Relaxed structures from a DFT study of these cases:
- the reaction MoCl5 → MoCl4* + Cl* at a full inhibitor layer of aniline (bound by aniline → C6H6N* + ½ H2; 1.9 per nm²), less one molecule per cell, on bare Ru(0001)
- MoCl5 adsorbed on a full inhibitor layer of aniline (bound by aniline → C6H6N* + ½ H2; 1.9 per nm²), less one molecule per cell, on bare Ru(0001)
- the reaction MoCl5 → MoCl4* + Cl* at a full inhibitor layer of aniline (bound by aniline → C6H6N* + ½ H2; 1.9 per nm²) on bare Ru(0001)
- MoCl5 adsorbed on a full inhibitor layer of aniline (bound by aniline → C6H6N* + ½ H2; 1.9 per nm²) on bare Ru(0001)

They can include metastable forms and reference structures, such as a clean host or a free molecule. Learned potentials proposed many of the starting structures, and made any amorphous part.

A slab (C12Cl5H12MoN2Ru100, net moment 0.3 μB), relaxed in r2SCAN+rVV10 with the first 50 atoms held:
132
Lattice="13.485 0 0 -6.7425 11.6784 0 0 0 22.5" pbc="T T F"
Ru 0 1.557 6
Ru 2.697 1.557 6
Ru 5.394 1.557 6
Ru 8.091 1.557 6
Ru 10.788 1.557 6
Ru -1.349 3.893 6
Ru 1.348 3.893 6
Ru 4.045 3.893 6
Ru 6.742 3.893 6
Ru 9.439 3.893 6
Ru -2.697 6.229 6
Ru 0 6.229 6
Ru 2.697 6.229 6
Ru 5.394 6.229 6
Ru 8.091 6.229 6
Ru -4.046 8.564 6
Ru -1.349 8.564 6
Ru 1.348 8.564 6
Ru 4.045 8.564 6
Ru 6.742 8.564 6
Ru -5.394 10.9 6
Ru -2.697 10.9 6
Ru 0 10.9 6
Ru 2.697 10.9 6
Ru 5.394 10.9 6
Ru 1.348 0.779 8.126
Ru 4.045 0.779 8.126
Ru 6.742 0.779 8.126
Ru 9.439 0.779 8.126
Ru 12.136 0.779 8.126
Ru 0 3.114 8.126
Ru 2.697 3.114 8.126
Ru 5.394 3.114 8.126
Ru 8.091 3.114 8.126
Ru 10.788 3.114 8.126
Ru -1.349 5.45 8.126
Ru 1.348 5.45 8.126
Ru 4.045 5.45 8.126
Ru 6.742 5.45 8.126
Ru 9.439 5.45 8.126
Ru -2.697 7.786 8.126
Ru 0 7.786 8.126
Ru 2.697 7.786 8.126
Ru 5.394 7.786 8.126
Ru 8.091 7.786 8.126
Ru -4.046 10.121 8.126
Ru -1.349 10.121 8.126
Ru 1.348 10.121 8.126
Ru 4.045 10.121 8.126
Ru 6.742 10.121 8.126
Ru 10.797 1.539 10.239
Ru 2.682 1.561 10.241
Ru -1.33 3.898 10.241
Ru 1.349 3.899 10.23
Ru 9.42 3.908 10.191
Ru 5.394 6.227 10.23
Ru -1.346 8.556 10.242
Ru -2.696 10.899 10.22
Ru 5.396 10.902 10.245
Ru 8.091 1.549 10.259
Ru -0.02 1.573 10.293
Ru 5.394 1.551 10.261
Ru 4.055 3.893 10.259
Ru 6.744 3.882 10.268
Ru -2.693 6.231 10.263
Ru 0.017 6.225 10.258
Ru 2.7 6.232 10.261
Ru 8.085 6.233 10.284
Ru -4.045 8.56 10.264
Ru 1.347 8.569 10.258
Ru 4.042 8.567 10.252
Ru 6.748 8.56 10.261
Ru -5.395 10.909 10.25
Ru -0.003 10.904 10.259
Ru 2.705 10.901 10.259
Ru 10.816 3.107 12.221
Ru 1.355 0.789 12.284
Ru 4.02 0.823 12.312
Ru 6.745 0.781 12.347
Ru 9.421 0.764 12.317
Ru 2.696 3.138 12.264
Ru 5.395 3.109 12.298
Ru 8.148 3.086 12.295
Ru 4.035 5.44 12.337
Ru 6.77 5.406 12.338
Ru 9.501 5.432 12.303
Ru -1.345 5.504 12.317
Ru 1.35 5.464 12.291
Ru -2.666 7.782 12.292
Ru 0.044 7.768 12.287
Ru 2.654 7.822 12.311
Ru 5.387 7.818 12.317
Ru -4.056 10.131 12.324
Ru -1.325 10.086 12.326
Ru 1.389 10.093 12.288
Ru 4.033 10.126 12.289
Ru 6.734 10.121 12.275
Ru 12.154 0.752 12.424
Ru 0.032 3.124 12.428
Ru 8.105 7.788 12.359
C 2.895 0.027 14.419
C 5.388 0.018 14.431
C 4.135 0.747 14.446
Cl 9.263 2.087 14.436
C 5.515 4.817 14.442
C 4.301 6.957 14.438
C 6.794 6.954 14.443
C -2.643 9.565 14.447
N 6.542 0.74 14.451
Mo 11.727 2.694 14.501
Cl -2.556 5.18 14.462
C 4.267 5.525 14.492
C 6.771 5.505 14.487
C 5.538 7.686 14.453
N 7.956 7.664 14.481
C -1.379 10.245 14.479
C -3.885 10.276 14.482
H 1.99 0.57 14.7
H 5.523 3.759 14.717
H 3.396 7.495 14.72
H -2.656 8.51 14.73
H 7.325 0.172 14.776
Cl 12.32 0.367 14.789
Cl 0.584 3.323 14.76
H 8.718 7.047 14.765
H 4.157 1.747 14.864
H 3.395 5.036 14.912
H 7.644 4.988 14.876
H 5.56 8.684 14.878
H -0.512 9.734 14.885
H -4.766 9.764 14.853
Cl 11.353 2.954 16.83

A slab (C12Cl5H12MoN2Ru100), relaxed in r2SCAN+rVV10 with the first 50 atoms held:
132
Lattice="13.485 0 0 -6.7425 11.6784 0 0 0 22.5" pbc="T T F"
Ru 0 1.557 6
Ru 2.697 1.557 6
Ru 5.394 1.557 6
Ru 8.091 1.557 6
Ru 10.788 1.557 6
Ru -1.349 3.893 6
Ru 1.348 3.893 6
Ru 4.045 3.893 6
Ru 6.742 3.893 6
Ru 9.439 3.893 6
Ru -2.697 6.229 6
Ru 0 6.229 6
Ru 2.697 6.229 6
Ru 5.394 6.229 6
Ru 8.091 6.229 6
Ru -4.046 8.564 6
Ru -1.349 8.564 6
Ru 1.348 8.564 6
Ru 4.045 8.564 6
Ru 6.742 8.564 6
Ru -5.394 10.9 6
Ru -2.697 10.9 6
Ru 0 10.9 6
Ru 2.697 10.9 6
Ru 5.394 10.9 6
Ru 1.348 0.779 8.126
Ru 4.045 0.779 8.126
Ru 6.742 0.779 8.126
Ru 9.439 0.779 8.126
Ru 12.136 0.779 8.126
Ru 0 3.114 8.126
Ru 2.697 3.114 8.126
Ru 5.394 3.114 8.126
Ru 8.091 3.114 8.126
Ru 10.788 3.114 8.126
Ru -1.349 5.45 8.126
Ru 1.348 5.45 8.126
Ru 4.045 5.45 8.126
Ru 6.742 5.45 8.126
Ru 9.439 5.45 8.126
Ru -2.697 7.786 8.126
Ru 0 7.786 8.126
Ru 2.697 7.786 8.126
Ru 5.394 7.786 8.126
Ru 8.091 7.786 8.126
Ru -4.046 10.121 8.126
Ru -1.349 10.121 8.126
Ru 1.348 10.121 8.126
Ru 4.045 10.121 8.126
Ru 6.742 10.121 8.126
Ru -0.004 1.567 10.226
Ru 2.681 1.569 10.245
Ru -1.334 3.896 10.24
Ru 1.349 3.9 10.23
Ru 4.054 3.894 10.248
Ru 6.746 3.879 10.248
Ru -2.704 6.223 10.241
Ru 5.394 6.225 10.224
Ru -2.693 10.898 10.229
Ru 5.394 10.898 10.23
Ru 5.397 1.549 10.252
Ru 8.095 1.551 10.251
Ru 10.8 1.573 10.264
Ru 9.443 3.898 10.268
Ru 0.004 6.214 10.267
Ru 2.703 6.24 10.257
Ru 8.079 6.231 10.271
Ru -4.046 8.566 10.275
Ru -1.346 8.561 10.257
Ru 1.346 8.567 10.256
Ru 4.033 8.564 10.26
Ru 6.745 8.558 10.258
Ru -5.381 10.899 10.255
Ru -0.005 10.903 10.269
Ru 2.692 10.901 10.26
Ru 12.151 0.746 12.283
Ru 1.365 0.806 12.294
Ru 4.019 0.84 12.31
Ru 9.425 0.763 12.274
Ru 2.687 3.129 12.275
Ru 5.402 3.115 12.285
Ru 8.113 3.097 12.271
Ru 4.042 5.438 12.327
Ru 6.769 5.391 12.344
Ru -1.357 5.525 12.347
Ru 1.339 5.473 12.337
Ru 9.456 5.456 12.298
Ru -2.684 7.754 12.291
Ru 0.035 7.798 12.283
Ru 2.656 7.82 12.301
Ru 5.382 7.789 12.3
Ru -4.043 10.137 12.329
Ru -1.323 10.102 12.346
Ru 1.381 10.099 12.293
Ru 4.05 10.146 12.317
Ru 6.724 10.143 12.287
Ru 6.766 0.799 12.35
Ru 0.074 3.048 12.39
Ru 10.746 3.077 12.385
Ru 8.082 7.801 12.351
Mo -0.748 3.761 14.316
Cl 5.408 10.976 14.266
C 2.899 0.145 14.389
C 5.401 0.136 14.438
C 4.144 0.86 14.441
C 5.63 4.726 14.429
Cl -2.645 6.053 14.365
C 4.279 6.782 14.424
C 6.773 6.938 14.43
C 5.474 7.584 14.427
N 6.56 0.857 14.47
C 4.334 5.355 14.478
C 6.84 5.49 14.493
N 7.888 7.722 14.465
C -2.641 9.69 14.51
C -3.883 10.391 14.488
C -1.376 10.362 14.505
H 1.995 0.701 14.662
H 5.702 3.669 14.699
H 3.349 7.265 14.725
H 7.334 0.284 14.803
H 4.157 1.867 14.844
Cl 10.634 2.659 14.775
Cl 0.89 5.554 14.763
H 8.683 7.167 14.778
H -2.655 8.65 14.816
H 3.496 4.807 14.895
H 7.745 5.03 14.878
H 5.433 8.568 14.876
H -4.772 9.894 14.862
H -0.512 9.856 14.928
Cl 0.305 2.592 16.063
